Relaxed structures: amorphous SiO2/HfO2 with an oxide layer of 50% Nd and 50% Sr

Each slab has the added oxide between SiO2 below and HfO2 above. Learned potentials melted, quenched and relaxed it. DFT then relaxed only its middle, for up to 12 steps.

A slab (Hf24Nd4O106Si24Sr4), relaxed in r2SCAN:
162
Lattice="10.5 0 0 0 10.5 0 0 0 29" pbc="T T F"
O 6.974 1.133 5.056
O 4.211 0.313 5.237
O 9.504 0.503 5.247
O 8.792 3.213 5.246
O 1.548 0.157 5.281
Si 8.408 1.641 5.645
O 10.424 8.464 5.774
Si 5.689 0.572 5.907
O 9.564 5.928 5.895
Si 0.152 10.073 5.94
Si 2.854 0.858 5.953
O 3.076 2.492 6.028
Si 8.686 4.574 6.192
O 7.142 5.053 6.173
O 6.045 9.573 6.402
Si 9.586 7.378 6.672
O 4.683 4.481 6.79
O 8.088 7.968 6.771
O 5.433 1.809 6.944
Si 4.251 2.934 7.089
Si 5.97 5.375 7.237
O 8.391 1.663 7.28
O 5.741 6.997 7.316
Si 6.633 8.383 7.314
O 2.651 0.529 7.563
O 0.504 2.255 7.618
O 0.215 10.229 7.576
O 9.149 4.119 7.686
Si 9.465 2.589 8.082
Si 1.196 0.878 8.197
O 10.138 7.206 8.205
O 3.826 2.789 8.629
O 6.43 4.784 8.673
O 6.766 9.087 8.756
O 9.182 2.201 9.598
Sr 4.926 0.538 9.682
O 3.479 5.326 9.653
O 1.429 0.704 9.791
Si 10.119 7.607 9.777
O 3.214 9.231 9.857
Si 3.719 3.8 9.957
O 8.578 7.846 10.219
O 0.553 8.861 10.191
Si 6.398 4.609 10.315
Si 7.317 8.849 10.318
Si 1.849 9.781 10.539
O 5.221 3.483 10.558
O 0.209 6.347 10.591
O 7.867 4.118 10.781
Nd 4.048 7.234 10.781
O 7.821 10.303 10.819
O 2.622 3.05 10.896
Si 8.939 2.93 11.034
O 6.014 5.94 11.08
O 6.036 8.457 11.156
O 10.399 3.469 11.407
O 5.734 1.054 11.812
Si 1.418 3.461 11.972
Si 7.253 0.677 12.107
O 8.305 1.937 12.127
Si 0.807 6.329 12.101
O 2.247 9.983 12.129
O 1.733 5.033 12.246
O 1.866 7.546 12.273
O 10.101 6.478 13.139
O 4.14 8.102 13.075
O 1.616 2.528 13.218
Si 2.624 8.721 13.216
Sr 4.075 2.03 13.401
Nd 6.243 6.653 13.397
O 5.428 4.546 13.491
O 7.414 10.4 13.511
Si 9.655 5.747 14.544
O 10.104 4.219 14.587
O 3.107 4.242 14.739
O 8.025 5.959 14.665
O 2.28 9.013 14.733
Si 4.658 4.561 14.949
Si 6.841 10.176 15.025
O 5.233 0.06 15.13
Hf 1.426 3.094 15.297
O 6.961 8.543 15.264
O 5.001 6.116 15.408
O 2.955 1.583 15.515
O 5.255 3.224 15.718
O 0.198 1.667 15.798
Sr 8.09 3.157 15.936
O 10.024 6.639 15.909
O 7.612 0.643 16.045
Nd 4.42 8.315 16.125
Hf 7.987 7.104 16.565
Nd 1.202 10.465 16.739
Hf 4.633 1.404 16.751
O 1.206 4.329 16.883
O 7.476 5.398 17.269
O 2.913 8.839 17.558
Hf 0.466 5.919 17.77
O 6.329 7.659 17.84
O 5.602 10.225 17.818
O 6.163 2.209 17.925
O 2.988 1.377 17.96
O 8.971 2.31 17.992
O 9.382 9.947 17.991
O 9.294 7.291 18.112
Hf 7.756 0.667 18.189
O 2.205 6.478 18.4
O 5.03 4.706 19.148
Hf 6.58 5.943 19.058
O 1.231 9.916 19.237
O 0.01 4.792 19.291
Sr 2.607 4.289 19.531
Hf 2.485 8.223 19.468
Hf 9.346 8.644 19.595
Hf 5.685 9.008 19.573
Hf 5.968 3.041 19.729
Hf 9.422 3.211 19.685
O 7.63 4.401 19.735
O 7.538 9.829 19.727
Hf 2.487 0.862 19.781
O 4.417 7.381 20.038
O 3.881 9.893 19.956
O 7.684 1.907 20.18
O 0.763 2.121 20.156
O 4.14 2.195 20.224
O 7.597 7.341 20.193
O 0.583 7.586 20.166
O 2.42 3.395 21.824
O 5.932 3.393 21.827
O 9.428 3.395 21.827
O 2.424 8.643 21.819
O 5.932 8.643 21.821
O 9.427 8.643 21.82
O 2.423 0.866 22.019
O 5.928 0.865 22.016
O 9.425 0.867 22.022
O 2.426 6.115 22.02
O 5.925 6.113 22.016
O 9.424 6.114 22.02
Hf 0.674 1.982 22.311
Hf 4.175 1.98 22.303
Hf 7.677 1.984 22.309
Hf 0.674 7.229 22.302
Hf 4.176 7.23 22.304
Hf 7.675 7.231 22.302
Hf 2.424 4.643 23.411
Hf 5.925 4.646 23.41
Hf 9.424 4.644 23.413
Hf 2.424 9.891 23.406
Hf 5.927 9.894 23.406
Hf 9.425 9.891 23.407
O 0.674 0.537 23.837
O 4.176 0.539 23.829
O 7.674 0.541 23.836
O 0.677 3.348 23.787
O 4.172 3.348 23.775
O 7.68 3.349 23.785
O 0.673 5.791 23.834
O 4.176 5.791 23.837
O 7.671 5.792 23.834
O 0.677 8.594 23.776
O 4.176 8.598 23.775
O 7.678 8.598 23.777

A slab (Hf24Nd4O106Si24Sr4), relaxed in r2SCAN:
162
Lattice="10.5 0 0 0 10.5 0 0 0 29" pbc="T T F"
O 3.003 5.303 5.102
O 2.218 7.992 5.135
O 0.328 6.162 5.335
O 0.389 10.054 5.372
Si 1.937 6.441 5.64
O 3.007 0.001 5.665
O 3.948 2.685 5.655
O 8.006 0.011 5.793
Si 4.059 4.326 5.948
O 5.602 4.932 5.882
O 9.13 8.247 5.861
Si 1.809 9.397 5.897
O 8.254 5.712 6.099
Si 9.542 6.713 6.213
Si 9.46 9.825 6.156
Si 3.913 1.186 6.374
O 5.473 0.71 6.53
Si 6.841 5.403 6.879
Si 6.946 0.243 7.036
O 2.064 6.485 7.265
O 3.537 4.511 7.428
O 1.465 8.93 7.46
O 9.767 10.467 7.646
O 6.519 6.773 7.702
O 10.076 6.903 7.739
O 3.166 1.264 7.82
O 7.048 4.171 7.934
O 6.835 9.361 7.906
O 7.665 1.368 7.987
Si 1.074 7.456 8.1
Si 9.141 1.09 8.662
Si 6.793 7.977 8.761
O 10.055 2.446 8.898
Si 3.297 4.859 8.971
O 5.119 2.183 9.152
Si 3.702 1.371 9.309
Si 6.074 3.578 9.267
O 1.809 4.184 9.276
O 3.238 6.344 9.566
O 4.732 4.483 9.656
O 1.124 7.665 9.684
O 8.118 7.735 9.672
Si 0.966 2.87 9.771
O 5.524 8.231 9.753
O 2.297 1.87 10.047
O 4.206 0.066 10.1
O 8.971 0.398 10.103
O 6.889 3.432 10.612
Si 2.368 7.186 10.613
Si 4.643 9.137 10.741
O 3.259 8.419 11.117
O 0.215 3.153 11.179
Si 8.438 7.563 11.28
Si 8.954 0.11 11.674
O 9.777 6.706 11.722
O 1.842 6.358 11.873
O 8.685 9.051 11.936
O 7.252 6.82 12.012
O 5.419 9.429 12.136
Sr 4.927 2.534 12.284
Sr 8.083 4.546 12.35
O 10.287 0.744 12.389
O 7.736 0.888 12.386
Si 0.231 2.365 12.621
Si 0.576 6.992 12.761
O 0.768 8.546 13.038
O 1.74 2.194 13.085
O 3.738 0.426 13.572
O 9.735 3.137 13.61
Si 4.907 9.852 13.639
O 4.476 4.178 13.847
Si 7.371 1.172 13.949
O 6.86 2.675 13.969
O 0.524 6.026 14.043
Sr 7.149 7.754 14.247
Nd 1.573 10.421 14.161
O 6.202 0.082 14.309
Sr 2.086 4.12 14.475
O 6.92 5.311 14.601
O 4.67 8.56 14.556
Si 5.414 4.831 14.993
O 8.453 0.874 15.12
O 2.011 8.362 15.626
O 4.499 6.026 15.72
O 1.82 1.607 15.798
Nd 8.533 3.549 15.823
O 8.948 7.259 15.782
O 5.573 3.834 16.309
O 0.288 4.22 16.265
Nd 0.492 6.649 16.288
Hf 3.747 8.025 16.327
O 7.067 8.889 16.551
Nd 4.185 1.734 16.899
Hf 7.986 0.065 16.965
O 2.9 3.804 17.098
Hf 1.127 2.7 17.344
O 9.502 1.786 17.421
O 3.722 9.774 17.367
O 8.453 5.106 17.52
Hf 7.934 7.198 17.49
O 2.889 6.574 17.632
O 6.469 1.151 17.67
Hf 4.477 4.939 17.782
O 5.942 6.568 17.888
O 9.473 9.633 17.898
O 2.41 1.416 18.379
O 9.747 7.028 18.513
O 4.995 3.216 18.753
O 0.171 3.349 19.149
Hf 2.865 10.182 19.222
Hf 9.34 5.006 19.326
O 7.589 8.338 19.295
O 1.384 8.549 19.299
Hf 9.52 1.738 19.524
Hf 6.264 1.947 19.584
O 7.987 3.111 19.593
Hf 2.465 6.883 19.608
O 4.072 8.386 19.642
Hf 9.795 8.834 19.615
Hf 5.841 7.439 19.712
O 4.297 5.778 19.878
O 0.451 0.244 20.033
O 7.903 0.513 20.019
O 4.5 0.58 20.009
O 0.851 5.752 20.043
O 7.714 5.804 20.111
O 2.555 1.794 21.694
O 6.052 1.795 21.691
O 9.553 1.796 21.691
O 2.555 7.042 21.678
O 6.059 7.045 21.677
O 9.562 7.042 21.675
O 2.559 4.513 21.877
O 6.057 4.516 21.87
O 9.557 4.515 21.875
O 2.557 9.767 21.882
O 6.056 9.769 21.886
O 9.558 9.769 21.879
Hf 0.807 0.383 22.173
Hf 4.306 0.384 22.178
Hf 7.808 0.384 22.175
Hf 0.808 5.63 22.158
Hf 4.307 5.631 22.156
Hf 7.808 5.633 22.156
Hf 2.557 3.048 23.276
Hf 9.555 3.049 23.273
Hf 6.056 3.051 23.271
Hf 2.557 8.291 23.266
Hf 6.058 8.293 23.267
Hf 9.559 8.292 23.263
O 0.802 1.749 23.648
O 7.805 1.754 23.647
O 0.807 6.994 23.634
O 4.31 6.999 23.629
O 7.81 7 23.629
O 4.308 1.752 23.651
O 0.807 4.192 23.691
O 4.308 4.197 23.692
O 7.804 4.198 23.69
O 0.807 9.436 23.695
O 4.303 9.44 23.701
O 7.81 9.441 23.696

A slab (Hf24Nd4O106Si24Sr4), relaxed in r2SCAN:
162
Lattice="10.5 0 0 0 10.5 0 0 0 29" pbc="T T F"
O 7.656 1.917 5.344
O 2.867 2.865 5.309
O 5.545 3.432 5.275
O 0.218 3.483 5.27
O 0.972 0.906 5.407
O 0.403 8.743 5.464
O 8.999 10.304 5.464
O 10.279 6.094 5.581
O 8.203 4.44 5.68
Si 1.363 2.436 5.797
Si 7.058 3.302 5.892
Si 9.795 4.607 6.031
O 2.228 7.192 5.993
Si 0.024 10.211 5.985
Si 7.805 0.562 6.209
Si 4.264 2.882 6.155
Si 0.621 7.326 6.204
O 6.435 10.212 6.205
O 4.045 9.175 6.454
O 4.459 1.349 6.683
Si 3.308 7.849 7.002
Si 5.028 10.358 6.987
O 4.31 6.599 7.292
O 1.403 2.57 7.419
O 4.238 3.925 7.412
O 6.815 3.069 7.463
O 10.083 4.404 7.642
O 0.079 10.281 7.623
O 8.265 0.832 7.754
O 2.075 5.135 7.824
O 0.199 7.421 7.789
Si 3.682 5.298 8.046
Si 1.043 3.939 8.219
O 2.537 8.238 8.391
O 5.268 10.115 8.566
Si 9.358 0.05 8.675
Si 6.654 3.276 9.137
Si 1.169 7.681 9.128
O 6.436 4.918 9.339
O 8.722 9.351 9.499
Sr 1.938 0.729 9.564
O 10.009 1.185 9.634
O 3.977 5.443 9.611
O 5.283 7.687 9.64
O 5.447 2.334 9.809
O 0.995 3.801 9.797
O 7.977 2.835 10.002
Si 5.419 6.065 10.05
O 1.25 6.37 9.997
Si 5.23 9.292 9.97
O 1.063 8.915 10.251
O 4.167 10.392 10.632
Si 9.107 1.957 10.848
Si 0.672 5.101 10.906
O 6.494 9.56 10.893
Si 4.596 1.506 11.016
Si 8.076 9.606 11.005
O 3.103 2.087 11.135
O 9.633 5.365 11.162
O 8.445 0.593 11.503
O 5.711 5.991 11.594
O 10.098 2.714 11.78
O 8.508 8.351 11.881
Si 1.607 8.622 11.886
O 3.052 8.007 11.995
O 1.693 4.841 12.136
O 5.423 1.44 12.399
Nd 7.75 5.196 12.495
O 0.491 7.614 12.471
O 1.276 10.1 12.596
Nd 1.681 2.701 12.954
Si 9.531 7.916 13.074
Nd 3.884 6.029 13.212
O 7.233 3.109 13.297
O 4.425 3.574 13.508
Si 5.731 2.584 13.563
O 8.927 6.674 13.847
O 9.666 9.237 14.029
Si 0.376 10.362 14.029
O 10.404 1.383 14.051
O 6.173 5.622 14.159
O 2.587 2.055 15.024
O 5.629 2.073 15.133
O 2.862 4.897 15.128
O 4.416 7.238 15.087
O 1.26 10.067 15.328
Sr 8.556 2.54 15.527
Hf 3.971 3.372 15.717
O 1.438 7.289 15.695
Sr 5.04 9.529 15.916
Hf 6.177 6.239 15.969
Sr 9.723 7.29 16.115
O 7.742 4.939 16.401
O 7.096 8.018 16.361
Hf 2.944 6.545 16.458
Hf 1.774 1.017 16.573
O 0.062 2.097 16.948
O 4.784 5.029 16.973
O 3.209 10.275 17.259
O 3.257 2.496 17.442
O 4.232 7.842 17.523
O 9.255 9.216 17.644
O 8.156 2.618 18.005
O 9.89 5.757 18.042
Hf 7.488 8.453 18.314
Hf 7.934 4.741 18.393
O 2.47 5.795 18.36
O 6.318 10.005 18.406
O 6.693 6.491 18.525
O 1.177 0.851 18.89
Hf 10.028 2.241 18.895
Hf 3.458 9.106 18.909
O 1.574 8.489 18.992
Hf 4.767 5.62 19.091
O 1.153 3.52 19.243
O 6.246 4.03 19.2
Hf 2.77 2.272 19.342
Hf 0.759 5.459 19.342
Hf 10.362 9.398 19.29
Nd 6.563 1.648 19.46
O 3.906 0.603 19.797
O 9.085 0.602 19.782
O 9.265 4.021 19.835
O 9.05 7.881 19.787
O 3.781 3.948 19.854
O 4.102 7.405 19.913
O 0.035 2.269 21.448
O 5.284 2.268 21.446
O 0.037 5.769 21.449
O 5.287 5.77 21.448
O 0.036 9.268 21.447
O 5.287 9.268 21.448
O 2.757 2.267 21.642
O 8.008 2.266 21.641
O 2.757 5.765 21.643
O 8.009 5.765 21.643
O 2.758 9.264 21.643
O 8.008 9.265 21.643
Hf 3.871 0.515 21.93
Hf 9.122 0.516 21.93
Hf 3.872 4.015 21.931
Hf 9.123 4.015 21.931
Hf 3.873 7.515 21.932
Hf 9.122 7.516 21.931
Hf 1.286 2.264 23.031
Hf 6.535 2.264 23.031
Hf 1.286 5.764 23.034
Hf 6.536 5.764 23.033
Hf 1.286 9.262 23.033
Hf 6.536 9.263 23.031
O 5.239 0.519 23.404
O 10.49 0.518 23.404
O 5.24 4.018 23.403
O 10.49 4.018 23.405
O 5.239 7.518 23.407
O 10.489 7.519 23.407
O 2.431 0.514 23.453
O 7.681 0.513 23.454
O 2.432 4.014 23.457
O 7.682 4.014 23.456
O 2.431 7.512 23.456
O 7.681 7.513 23.455

A slab (Hf24Nd4O106Si24Sr4), relaxed in r2SCAN:
162
Lattice="10.5 0 0 0 10.5 0 0 0 29" pbc="T T F"
O 1.528 5.65 5.086
O 10.086 7.745 5.185
O 4.692 8.739 5.226
O 2.846 0.21 5.334
O 2.357 2.89 5.287
O 7.409 8.107 5.273
O 0.362 1.265 5.361
O 3.949 4.829 5.71
O 2.122 8.178 5.705
Si 1.901 1.433 5.849
Si 2.369 4.428 5.84
Si 0.961 7.053 5.767
O 8.904 10.155 5.755
Si 8.849 8.543 5.906
Si 3.306 9.261 5.933
O 8.444 2.309 5.986
O 6.804 4.389 5.999
Si 5.981 8.136 6.037
Si 9.491 1.085 6.206
Si 5.364 5.053 6.48
O 5.612 6.641 6.52
Si 8.04 3.655 6.81
O 9.398 4.539 7.061
O 1.598 4.3 7.296
O 0.579 6.617 7.284
O 6.166 9.104 7.344
O 1.927 1.31 7.482
O 8.875 8.168 7.48
O 3.611 9.394 7.532
O 9.86 1.13 7.793
Si 0.256 5.11 7.8
O 5.057 4.369 7.911
O 7.438 3.297 8.287
Si 4.966 9.235 8.423
Si 0.757 1.27 8.598
Si 8.329 8.818 8.949
Si 6.122 3.82 9.045
O 4.897 7.759 9.159
O 7.689 10.342 9.167
O 0.115 4.99 9.397
O 5.144 10.413 9.488
O 1.108 10.459 9.48
O 0.658 2.495 9.614
O 7.406 7.681 9.626
O 5.841 2.363 9.782
O 6.36 5.277 9.751
O 9.692 8.759 9.867
Si 6.496 0.738 10.009
Si 6.048 6.867 9.96
Si 0.704 9.091 10.149
Si 0.1 3.756 10.477
O 1.723 8.265 10.925
O 9.166 3.572 11.253
O 5.506 6.993 11.464
O 6.721 0.704 11.556
O 0.898 3.959 11.892
Sr 3.782 8.74 12.13
Sr 4.822 2.178 12.339
O 5.173 4.429 12.273
O 3.043 0.512 12.376
Si 5.051 5.936 12.668
Si 9.93 3.866 12.765
O 3.653 6.503 13.235
O 9.536 5.236 13.481
O 6.596 8.949 13.687
O 9.726 2.653 13.812
O 6.144 6.261 13.845
O 0.874 0.058 13.887
Si 2.463 0.495 13.864
Sr 7.786 0.494 13.888
O 6.081 2.173 14.421
O 3.404 9.711 14.532
O 2.745 1.917 14.628
Si 6.576 7.673 14.623
Sr 7.253 4.281 14.745
O 0.666 8.264 15.19
Si 0.422 9.834 15.337
O 7.867 7.186 15.429
Nd 3.538 5.961 15.513
Nd 9.984 6.394 15.467
O 5.112 7.863 15.533
Si 4.271 9.247 15.839
O 9.453 10.391 15.778
Nd 0.33 2.567 15.911
Nd 4.545 2.192 16.04
O 1.708 4.686 16.119
O 5.156 4.544 16.155
O 5.335 10.403 16.221
O 1.536 0.121 16.254
O 9.125 4.314 16.273
O 3.47 8.899 17.222
O 0.066 6.136 17.944
O 3.601 6.1 17.938
O 7.177 0.879 18.025
O 0.069 1.001 18.039
O 3.581 3.511 17.974
O 7.063 3.528 17.964
O 0.138 8.927 18.024
O 7.21 8.874 17.998
O 3.711 0.845 18.084
O 0.203 3.558 18.077
O 7.127 6.028 18.07
Hf 1.853 10.114 18.2
Hf 1.856 4.745 18.289
Hf 5.427 4.745 18.274
Hf 8.82 4.699 18.258
Hf 5.572 10.114 18.307
Hf 8.923 10.054 18.273
Hf 0.131 7.446 19.497
Hf 7.172 7.424 19.502
O 2.047 8.539 19.547
O 5.254 8.523 19.531
Hf 0.139 2.201 19.626
Hf 3.609 2.196 19.602
Hf 7.133 2.191 19.567
Hf 3.632 7.318 19.57
O 1.908 3.329 19.844
O 5.357 3.299 19.769
O 8.863 3.303 19.767
O 8.906 8.567 19.756
O 8.889 0.746 19.997
O 1.858 0.769 19.968
O 5.452 0.758 20.013
O 1.864 6.019 19.962
O 5.347 6.006 19.983
O 8.906 6.049 19.971
O 0.132 1.905 21.671
O 3.633 1.904 21.673
O 7.135 1.906 21.672
O 0.135 7.153 21.67
O 3.634 7.154 21.668
O 7.133 7.156 21.67
O 0.138 4.628 21.866
O 3.636 4.627 21.867
O 7.136 4.629 21.866
O 0.14 9.879 21.868
O 3.636 9.877 21.868
O 7.136 9.879 21.867
Hf 1.888 0.492 22.158
Hf 5.386 0.493 22.157
Hf 8.888 0.492 22.155
Hf 1.886 5.742 22.154
Hf 5.386 5.743 22.154
Hf 8.886 5.742 22.152
Hf 0.136 3.156 23.255
Hf 3.636 3.157 23.257
Hf 7.136 3.157 23.255
Hf 0.137 8.406 23.254
Hf 3.636 8.405 23.255
Hf 7.135 8.406 23.254
O 1.884 1.864 23.627
O 5.386 1.864 23.627
O 8.886 1.86 23.627
O 1.888 7.114 23.624
O 5.384 7.113 23.624
O 8.885 7.11 23.625
O 1.886 4.305 23.684
O 5.387 4.304 23.681
O 8.886 4.302 23.678
O 1.887 9.554 23.686
O 5.386 9.554 23.683
O 8.887 9.55 23.678

A slab (Hf24Nd4O106Si24Sr4), relaxed in r2SCAN:
162
Lattice="10.5 0 0 0 10.5 0 0 0 29" pbc="T T F"
O 2.196 9.582 5.078
O 3.457 1.497 5.218
O 4.907 9.695 5.237
O 2.229 6.995 5.363
O 3.56 4.339 5.461
O 10.252 8.343 5.594
Si 3.481 10.419 5.649
Si 1.383 8.343 5.797
O 7.583 8.795 5.848
Si 3.714 2.834 6.147
Si 2.72 5.62 6.127
Si 6.082 9.27 6.313
O 9.355 0.16 6.434
O 10.402 2.577 6.358
O 1.267 4.969 6.448
Si 9.071 9.065 6.505
O 5.261 2.635 6.668
O 6.335 0.138 7.129
Si 0.986 3.529 7.122
Si 9.438 1.567 7.214
O 2.467 2.821 7.244
O 5.471 8.047 7.177
O 3.37 10.364 7.289
O 7.912 2.169 7.367
O 3.667 6.087 7.374
O 1.453 8.596 7.403
Si 6.341 1.71 7.484
O 9.073 8.654 8.093
Si 4.519 7.212 8.186
Si 2.511 9.425 8.307
O 0.241 3.894 8.495
O 10.253 1.353 8.608
O 9.43 6.233 8.834
O 3.45 8.221 8.897
O 5.932 2.007 8.998
O 5.355 6.503 9.347
Si 9.119 7.712 9.35
O 1.833 10.311 9.415
Si 10.004 4.901 9.612
Si 0.791 1.013 9.846
O 7.689 7.609 10.044
Sr 2.898 4.114 10.169
O 10.466 8.106 10.193
O 1.634 2.239 10.356
Si 5.87 1.879 10.59
O 9.073 4.027 10.613
Si 6.289 7.003 10.634
O 0.549 5.614 10.7
O 5.742 0.304 10.914
O 10.476 0.325 11.07
O 4.627 2.716 11.173
O 5.605 8.293 11.346
O 7.134 2.514 11.363
Si 0.417 7.135 11.408
O 6.433 5.764 11.579
O 7.888 9.5 11.944
Si 8.459 3.259 11.957
Si 6.257 9.648 11.973
O 3.316 5.014 12.294
O 1.763 7.19 12.264
O 9.706 7.53 12.462
Sr 3.506 0.856 12.611
Si 10.442 0.872 12.604
O 9.434 2.136 12.562
Nd 5.451 4.219 12.903
Si 8.855 8.854 13.077
O 7.929 4.125 13.209
Si 2.52 6.042 13.243
O 1.28 1.179 13.378
O 5.737 10.096 13.394
O 9.885 10.062 13.488
O 3.679 6.918 13.99
O 4.236 2.477 14.209
O 1.488 5.317 14.258
Sr 9.31 5.949 14.293
O 3.069 9.688 14.255
O 8.171 8.292 14.382
Si 3.505 8.284 14.914
O 9.749 3.812 15.219
O 5.814 4.14 15.334
Si 5.088 2.653 15.547
Nd 1.332 10.479 15.522
O 6.462 1.741 15.559
Nd 6.624 9.822 15.602
O 4.896 8.323 15.704
O 2.148 7.965 15.776
Hf 7.904 3.392 15.857
O 1.702 2.231 16.035
Hf 1.014 4.12 16.02
O 7.897 5.624 16.239
O 8.869 1.686 16.463
O 0.099 5.939 16.705
Sr 5.329 6.197 16.802
O 4.488 2.467 17.056
O 7.938 8.762 17.22
O 2.539 5.056 17.421
Hf 8.768 6.914 17.532
Hf 1.625 7.022 17.504
O 2.442 10.236 17.576
O 7.382 3.381 17.84
O 0.092 8.284 17.791
O 0.162 3.4 17.898
O 5.577 10.062 17.851
Nd 2.297 1.972 18.219
Hf 9.054 1.951 18.379
O 3.512 7.312 18.363
Hf 5.736 1.64 18.544
O 7.007 6.87 18.628
O 0.149 0.828 18.846
O 7.575 0.699 18.975
O 5.15 5.167 18.99
Hf 3.762 9.456 19.034
O 9.017 5.675 19.11
Hf 7.082 9.086 19.075
O 4.086 0.966 19.365
Hf 0.216 9.473 19.435
Hf 0.136 4.599 19.522
Hf 7.084 4.764 19.461
Hf 3.27 5.381 19.453
O 1.335 6.215 19.482
O 2.065 3.652 19.899
O 8.941 8.65 19.899
O 1.996 8.831 19.937
O 5.847 3.03 19.957
O 8.954 3.313 19.98
O 5.376 8.597 19.98
O 0.196 4.59 21.592
O 3.695 4.589 21.593
O 7.198 4.591 21.592
O 0.196 9.838 21.574
O 3.693 9.837 21.573
O 7.195 9.838 21.576
O 0.198 2.067 21.783
O 3.7 2.064 21.782
O 7.199 2.067 21.784
O 0.196 7.312 21.775
O 3.698 7.312 21.776
O 7.197 7.312 21.775
Hf 1.949 3.181 22.078
Hf 5.448 3.181 22.079
Hf 8.948 3.183 22.078
Hf 1.947 8.429 22.058
Hf 5.448 8.429 22.058
Hf 8.948 8.428 22.058
Hf 0.198 0.592 23.161
Hf 3.698 0.591 23.161
Hf 7.199 0.592 23.163
Hf 0.197 5.848 23.171
Hf 3.697 5.849 23.172
Hf 7.197 5.849 23.173
O 1.945 4.556 23.547
O 5.447 4.557 23.547
O 8.946 4.556 23.547
O 1.948 9.804 23.526
O 5.446 9.803 23.525
O 8.95 9.801 23.526
O 1.949 1.742 23.598
O 5.45 1.741 23.6
O 8.948 1.741 23.6
O 1.946 6.998 23.591
O 5.447 6.999 23.593
O 8.947 6.998 23.593

A slab (Hf24Nd4O106Si24Sr4), relaxed in r2SCAN:
162
Lattice="10.5 0 0 0 10.5 0 0 0 29" pbc="T T F"
O 2.8 1.732 5.095
O 3.78 4.45 5.188
O 2.109 9.531 5.327
O 5.702 6.305 5.443
O 2.849 6.98 5.52
Si 4.111 5.93 5.839
Si 3.501 2.99 5.877
O 8.087 7.658 5.913
Si 2.239 0.499 6.026
O 0.204 7.961 6.226
Si 1.842 8.138 6.169
O 8.111 5.045 6.316
Si 7.133 6.383 6.315
O 4.866 2.257 6.367
O 9.102 10.183 6.431
O 0.777 1.049 6.452
O 8.94 2.442 6.74
Si 9.228 8.556 6.683
Si 9.775 1.052 7.04
O 2.535 3.349 7.142
O 3.264 0.193 7.307
Si 8.142 3.76 7.341
O 4.159 5.885 7.463
O 6.579 3.515 7.619
O 2.259 8.384 7.738
Si 5.511 2.351 7.842
O 6.653 6.576 7.857
O 4.837 8.443 7.871
Si 3.508 9.333 8.201
Si 5.133 6.892 8.306
O 8.918 8.432 8.273
O 6.283 1.079 8.487
O 9.939 0.973 8.66
Si 2.794 3.078 8.711
O 4.367 2.756 8.91
O 8.663 4.085 8.852
O 1.821 1.85 9.06
O 3.546 9.751 9.748
Si 0.446 1.517 9.799
O 4.896 6.474 9.823
O 2.431 4.193 9.867
Si 8.72 8.753 9.878
Si 6.832 0.899 9.99
O 7.836 10.168 10.095
Si 8.7 3.429 10.314
O 7.574 2.261 10.455
O 10.176 2.757 10.484
O 7.646 7.676 10.53
O 10.04 8.816 10.715
O 5.454 0.774 10.848
O 0.955 0.679 11.129
Si 4.457 10.012 11.085
Si 2.961 3.89 11.379
Si 4.576 6.096 11.38
O 5.34 8.73 11.361
O 3.181 2.257 11.511
O 8.516 4.467 11.537
O 4.478 4.427 11.585
Si 6.643 7.84 11.774
O 3.197 6.65 11.865
Si 2.243 1.047 12.067
O 5.964 6.426 12.187
O 3.267 10.306 12.194
Sr 1.12 7.808 12.262
O 1.994 4.181 12.653
Sr 9.431 0.553 13.145
Si 8.613 3.975 13.111
O 7.302 8.489 13.099
O 10.113 3.252 13.205
O 5.926 0.266 13.328
O 7.64 2.722 13.366
O 1.652 1.641 13.465
Nd 5.417 2.497 13.456
Si 1.135 3.224 13.691
O 0.176 9.274 13.973
Si 6.636 9.62 14.138
O 8.541 5.04 14.282
O 1.443 6.842 14.475
O 5.117 4.508 14.938
O 7.964 10.116 14.906
O 1.412 3.632 15.197
O 5.719 8.799 15.188
O 9.883 1.564 15.411
Nd 2.98 5.494 15.388
O 5.024 1.902 15.54
Sr 7.117 6.595 15.604
Hf 0.668 8.278 15.576
O 2.473 9.403 15.72
Nd 9.227 3.623 16.162
O 9.399 7.368 16.256
Sr 1.74 1.262 16.419
Hf 8.806 0.321 16.54
Hf 4.229 9.207 16.484
O 3.881 7.202 16.649
Hf 5.463 3.437 16.663
O 7.154 4.54 17.029
O 7.722 2.008 17.06
O 0.033 9.886 17.148
O 3.791 4.373 17.39
O 1.249 6.998 17.382
O 3.779 0.405 17.541
O 10.325 4.652 17.877
O 7.369 10.204 17.888
Hf 9.76 6.758 18.149
O 7.603 6.741 18.165
O 0.046 1.727 18.325
Hf 2.876 7.251 18.482
O 4.614 8.604 18.589
O 5.696 3.119 18.846
Hf 7.253 1.531 19.027
O 2.049 8.892 19.114
Hf 7.25 4.901 19.158
O 9.585 8.421 19.218
Hf 0.22 10.17 19.236
O 8.424 3.16 19.423
Hf 0.069 3.412 19.416
Hf 3.771 4.156 19.429
Nd 7.144 8.61 19.422
Hf 3.696 10.271 19.393
O 2.083 3.231 19.46
O 5.472 5.652 19.84
O 2.502 5.818 19.76
O 5.597 0.503 19.884
O 8.881 0.487 19.902
O 1.951 0.641 19.935
O 9.038 5.688 19.899
O 0.267 4.476 21.512
O 3.768 4.475 21.508
O 7.268 4.474 21.51
O 0.266 9.726 21.508
O 3.768 9.723 21.509
O 7.267 9.724 21.509
O 0.268 1.752 21.706
O 3.768 1.751 21.704
O 7.268 1.752 21.706
O 0.269 7.003 21.702
O 3.768 7.002 21.706
O 7.269 7.001 21.706
Hf 2.017 0.639 21.991
Hf 5.518 0.638 21.993
Hf 9.017 0.64 21.993
Hf 2.017 5.889 21.994
Hf 5.518 5.889 21.994
Hf 9.018 5.889 21.993
Hf 0.268 3.225 23.094
Hf 3.768 3.225 23.092
Hf 7.268 3.226 23.094
Hf 0.268 8.474 23.092
Hf 3.768 8.475 23.093
Hf 7.269 8.474 23.093
O 2.017 2.078 23.516
O 5.518 2.079 23.518
O 9.018 2.08 23.518
O 2.021 4.519 23.466
O 5.514 4.52 23.467
O 9.015 4.521 23.468
O 2.017 7.329 23.518
O 5.519 7.329 23.518
O 9.02 7.328 23.518
O 2.016 9.77 23.464
O 5.517 9.769 23.466
O 9.017 9.769 23.466
